Relaxed structures from a DFT study of CHCHO adsorbed on Co(0001)

They can include metastable forms and reference structures, such as a clean host or a free molecule. Learned potentials proposed many of the starting structures, and made any amorphous part.

A slab (C2Co64H2O, net moment 104 μB), relaxed in rev-vdW-DF2 with the first 32 atoms held:
69
Lattice="9.913 0 0 -4.9565 8.5849 0 0 0 22.5" pbc="T T F"
Co 0 1.431 6
Co 2.478 1.431 6
Co 4.957 1.431 6
Co 7.435 1.431 6
Co -1.239 3.577 6
Co 1.239 3.577 6
Co 3.717 3.577 6
Co 6.196 3.577 6
Co -2.478 5.723 6
Co 0 5.723 6
Co 2.478 5.723 6
Co 4.957 5.723 6
Co -3.717 7.87 6
Co -1.239 7.87 6
Co 1.239 7.87 6
Co 3.717 7.87 6
Co 1.239 0.715 8.001
Co 3.717 0.715 8.001
Co 6.196 0.715 8.001
Co 8.674 0.715 8.001
Co 0 2.862 8.001
Co 2.478 2.862 8.001
Co 4.957 2.862 8.001
Co 7.435 2.862 8.001
Co -1.239 5.008 8.001
Co 1.239 5.008 8.001
Co 3.717 5.008 8.001
Co 6.196 5.008 8.001
Co -2.478 7.154 8.001
Co 0 7.154 8.001
Co 2.478 7.154 8.001
Co 4.957 7.154 8.001
Co 7.441 1.43 10.03
Co -1.226 3.572 10.03
Co 1.235 3.57 10.04
Co 3.739 3.576 10.005
Co 6.21 3.572 10.031
Co -2.469 5.718 10.03
Co 0.008 5.721 10.047
Co 2.475 5.717 10.043
Co 4.969 5.727 10.026
Co -3.706 7.874 10.033
Co 1.247 7.868 10.037
Co 3.722 7.868 10.033
Co 0.015 1.43 10.056
Co 2.488 1.432 10.071
Co 4.951 1.421 10.058
Co -1.233 7.881 10.059
Co 1.194 0.656 12.021
Co 6.193 0.715 11.976
Co 8.665 0.713 11.971
Co 4.991 2.873 11.963
Co 7.454 2.853 11.975
Co 2.555 2.959 11.974
Co -1.249 5.003 11.968
Co 1.242 5.01 12.024
Co 3.752 5.034 11.955
Co 6.199 4.999 11.972
Co -2.471 7.1 11.961
Co 0.008 7.153 11.973
Co 2.48 7.154 11.976
Co 4.954 7.152 11.966
Co 3.723 0.697 12.092
Co -0.025 2.85 12.051
C 1.205 3.309 13.476
O 2.318 1.143 13.571
C 2.216 2.44 13.958
H 1.121 4.233 14.094
H 2.887 2.715 14.783

A slab (C2Co64H2O, net moment 103.9 μB), relaxed in rev-vdW-DF2 with the first 32 atoms held:
69
Lattice="9.913 0 0 -4.9565 8.5849 0 0 0 22.5" pbc="T T F"
Co 0 1.431 6
Co 2.478 1.431 6
Co 4.957 1.431 6
Co 7.435 1.431 6
Co -1.239 3.577 6
Co 1.239 3.577 6
Co 3.717 3.577 6
Co 6.196 3.577 6
Co -2.478 5.723 6
Co 0 5.723 6
Co 2.478 5.723 6
Co 4.957 5.723 6
Co -3.717 7.87 6
Co -1.239 7.87 6
Co 1.239 7.87 6
Co 3.717 7.87 6
Co 1.239 0.715 8.001
Co 3.717 0.715 8.001
Co 6.196 0.715 8.001
Co 8.674 0.715 8.001
Co 0 2.862 8.001
Co 2.478 2.862 8.001
Co 4.957 2.862 8.001
Co 7.435 2.862 8.001
Co -1.239 5.008 8.001
Co 1.239 5.008 8.001
Co 3.717 5.008 8.001
Co 6.196 5.008 8.001
Co -2.478 7.154 8.001
Co 0 7.154 8.001
Co 2.478 7.154 8.001
Co 4.957 7.154 8.001
Co 0.008 1.418 10.028
Co 2.487 1.427 10.033
Co 4.964 1.425 10.03
Co 7.434 1.42 10.031
Co -1.237 3.559 10.005
Co 1.248 3.58 10.043
Co 3.726 3.571 10.037
Co 0.007 5.729 10.042
Co 2.485 5.716 10.046
Co -3.709 7.858 10.033
Co 1.239 7.859 10.029
Co 3.719 7.864 10.03
Co 6.204 3.588 10.059
Co -2.469 5.714 10.07
Co 4.977 5.713 10.059
Co -1.237 7.856 10.057
Co 1.246 0.721 11.966
Co 3.729 0.724 11.972
Co 6.186 0.702 11.974
Co 8.67 0.716 11.973
Co 0.015 2.818 11.957
Co 7.438 2.825 11.963
Co 2.488 2.861 11.976
Co 4.969 2.864 11.976
Co -1.192 4.891 11.978
Co 1.247 5 12.023
Co 3.721 5 11.972
Co -2.502 7.224 12.021
Co 2.486 7.163 11.969
Co 4.913 7.176 11.961
Co 6.183 5.015 12.087
Co 0.013 7.178 12.051
C -0.206 5.877 13.473
O -2.635 6.021 13.576
C -1.467 5.453 13.964
H 0.635 5.481 14.088
H -1.57 4.739 14.792

A slab (C2Co64H2O, net moment 104 μB), relaxed in rev-vdW-DF2 with the first 32 atoms held:
69
Lattice="9.913 0 0 -4.9565 8.5849 0 0 0 22.5" pbc="T T F"
Co 0 1.431 6
Co 2.478 1.431 6
Co 4.957 1.431 6
Co 7.435 1.431 6
Co -1.239 3.577 6
Co 1.239 3.577 6
Co 3.717 3.577 6
Co 6.196 3.577 6
Co -2.478 5.723 6
Co 0 5.723 6
Co 2.478 5.723 6
Co 4.957 5.723 6
Co -3.717 7.87 6
Co -1.239 7.87 6
Co 1.239 7.87 6
Co 3.717 7.87 6
Co 1.239 0.715 8.001
Co 3.717 0.715 8.001
Co 6.196 0.715 8.001
Co 8.674 0.715 8.001
Co 0 2.862 8.001
Co 2.478 2.862 8.001
Co 4.957 2.862 8.001
Co 7.435 2.862 8.001
Co -1.239 5.008 8.001
Co 1.239 5.008 8.001
Co 3.717 5.008 8.001
Co 6.196 5.008 8.001
Co -2.478 7.154 8.001
Co 0 7.154 8.001
Co 2.478 7.154 8.001
Co 4.957 7.154 8.001
Co 0.008 1.43 10.037
Co 2.483 1.429 10.033
Co 4.968 1.436 10.033
Co 1.245 3.576 10.03
Co -2.457 5.723 10.005
Co 0.015 5.718 10.032
Co 2.491 5.719 10.031
Co 4.952 5.717 10.04
Co -3.72 7.864 10.043
Co -1.227 7.874 10.026
Co 1.248 7.865 10.03
Co 3.725 7.868 10.047
Co 7.441 1.443 10.059
Co -1.245 3.567 10.058
Co 3.733 3.577 10.056
Co 6.205 3.579 10.071
Co 1.24 0.715 11.976
Co 3.715 0.714 11.966
Co 6.203 0.662 11.961
Co 8.682 0.715 11.973
Co 4.911 2.803 12.022
Co -0.003 2.862 11.976
Co 2.469 2.86 11.971
Co -1.205 5.02 11.963
Co 1.258 5 11.975
Co 6.272 5.105 11.974
Co 0.003 7.146 11.972
Co -2.443 7.181 11.955
Co 2.468 7.15 11.968
Co 4.96 7.157 12.025
Co 7.44 2.844 12.091
Co 3.692 4.997 12.051
C 4.922 5.456 13.476
O 6.032 3.29 13.573
C 5.932 4.587 13.96
H 4.838 6.381 14.091
H 6.604 4.861 14.784

A slab (C2Co64H2O, net moment 103.8 μB), relaxed in rev-vdW-DF2 with the first 32 atoms held:
69
Lattice="9.913 0 0 -4.9565 8.5849 0 0 0 22.5" pbc="T T F"
Co 0 1.431 6
Co 2.478 1.431 6
Co 4.957 1.431 6
Co 7.435 1.431 6
Co -1.239 3.577 6
Co 1.239 3.577 6
Co 3.717 3.577 6
Co 6.196 3.577 6
Co -2.478 5.723 6
Co 0 5.723 6
Co 2.478 5.723 6
Co 4.957 5.723 6
Co -3.717 7.87 6
Co -1.239 7.87 6
Co 1.239 7.87 6
Co 3.717 7.87 6
Co 1.239 0.715 8.001
Co 3.717 0.715 8.001
Co 6.196 0.715 8.001
Co 8.674 0.715 8.001
Co 0 2.862 8.001
Co 2.478 2.862 8.001
Co 4.957 2.862 8.001
Co 7.435 2.862 8.001
Co -1.239 5.008 8.001
Co 1.239 5.008 8.001
Co 3.717 5.008 8.001
Co 6.196 5.008 8.001
Co -2.478 7.154 8.001
Co 0 7.154 8.001
Co 2.478 7.154 8.001
Co 4.957 7.154 8.001
Co 0.007 1.422 10.026
Co 2.488 1.427 10.033
Co 4.962 1.42 10.035
Co 7.434 1.429 10.031
Co -1.234 3.568 10.027
Co 1.25 3.571 10.03
Co 3.729 3.573 10.02
Co 6.196 3.573 10.024
Co 0.01 5.723 10.025
Co -3.697 7.857 10.046
Co 3.715 7.867 10.027
Co -2.473 5.721 10.061
Co 2.496 5.718 10.052
Co 4.966 5.712 10.073
Co -1.243 7.857 10.058
Co 1.247 7.862 10.05
Co 1.252 0.748 11.963
Co 3.716 0.715 11.98
Co 6.192 0.72 11.977
Co 8.668 0.756 11.962
Co 0.013 2.853 11.97
Co 2.495 2.874 11.971
Co 4.954 2.863 11.965
Co 7.442 2.86 11.963
Co -1.185 4.979 11.957
Co 1.235 4.991 11.966
Co 6.245 4.954 12.03
Co 0.002 7.147 11.975
Co 2.476 7.15 12.021
Co 4.918 7.256 11.976
Co 3.701 4.996 12.051
Co -2.461 7.138 12.079
C 3.895 6.293 13.48
O 6.316 6.131 13.613
C 5.152 6.688 13.996
H 3.056 6.707 14.088
H 5.244 7.398 14.83

A slab (C2Co64H2O, net moment 103.8 μB), relaxed in rev-vdW-DF2 with the first 32 atoms held:
69
Lattice="9.913 0 0 -4.9565 8.5849 0 0 0 22.5" pbc="T T F"
Co 0 1.431 6
Co 2.478 1.431 6
Co 4.957 1.431 6
Co 7.435 1.431 6
Co -1.239 3.577 6
Co 1.239 3.577 6
Co 3.717 3.577 6
Co 6.196 3.577 6
Co -2.478 5.723 6
Co 0 5.723 6
Co 2.478 5.723 6
Co 4.957 5.723 6
Co -3.717 7.87 6
Co -1.239 7.87 6
Co 1.239 7.87 6
Co 3.717 7.87 6
Co 1.239 0.715 8.001
Co 3.717 0.715 8.001
Co 6.196 0.715 8.001
Co 8.674 0.715 8.001
Co 0 2.862 8.001
Co 2.478 2.862 8.001
Co 4.957 2.862 8.001
Co 7.435 2.862 8.001
Co -1.239 5.008 8.001
Co 1.239 5.008 8.001
Co 3.717 5.008 8.001
Co 6.196 5.008 8.001
Co -2.478 7.154 8.001
Co 0 7.154 8.001
Co 2.478 7.154 8.001
Co 4.957 7.154 8.001
Co 0 1.433 10.031
Co 2.479 1.435 10.027
Co 7.437 1.433 10.025
Co -1.228 3.578 10.035
Co 6.204 3.57 10.02
Co -2.471 5.717 10.033
Co 2.483 5.716 10.025
Co 4.967 5.718 10.03
Co -3.707 7.869 10.026
Co -1.219 7.859 10.046
Co 3.727 7.87 10.027
Co 4.97 1.429 10.073
Co 1.249 3.575 10.05
Co 3.73 3.564 10.052
Co 0.008 5.734 10.058
Co 1.243 7.867 10.061
Co 1.2 0.701 11.962
Co 3.61 0.698 11.976
Co 6.265 0.7 12.031
Co 8.678 0.711 11.963
Co -0.006 2.863 11.977
Co 2.48 2.866 12.021
Co 4.958 2.884 12.05
Co 7.432 2.864 11.965
Co -1.24 5.01 11.98
Co 1.246 5.011 11.975
Co 3.73 5.021 11.966
Co 6.193 4.988 11.971
Co -2.5 7.128 11.963
Co 2.529 7.122 11.957
Co 4.969 7.148 11.97
Co 0.021 7.149 12.079
C 3.928 2.07 13.478
O 5.282 0.058 13.618
C 4.217 0.787 13.998
H 3.148 2.59 14.083
H 3.648 0.354 14.833
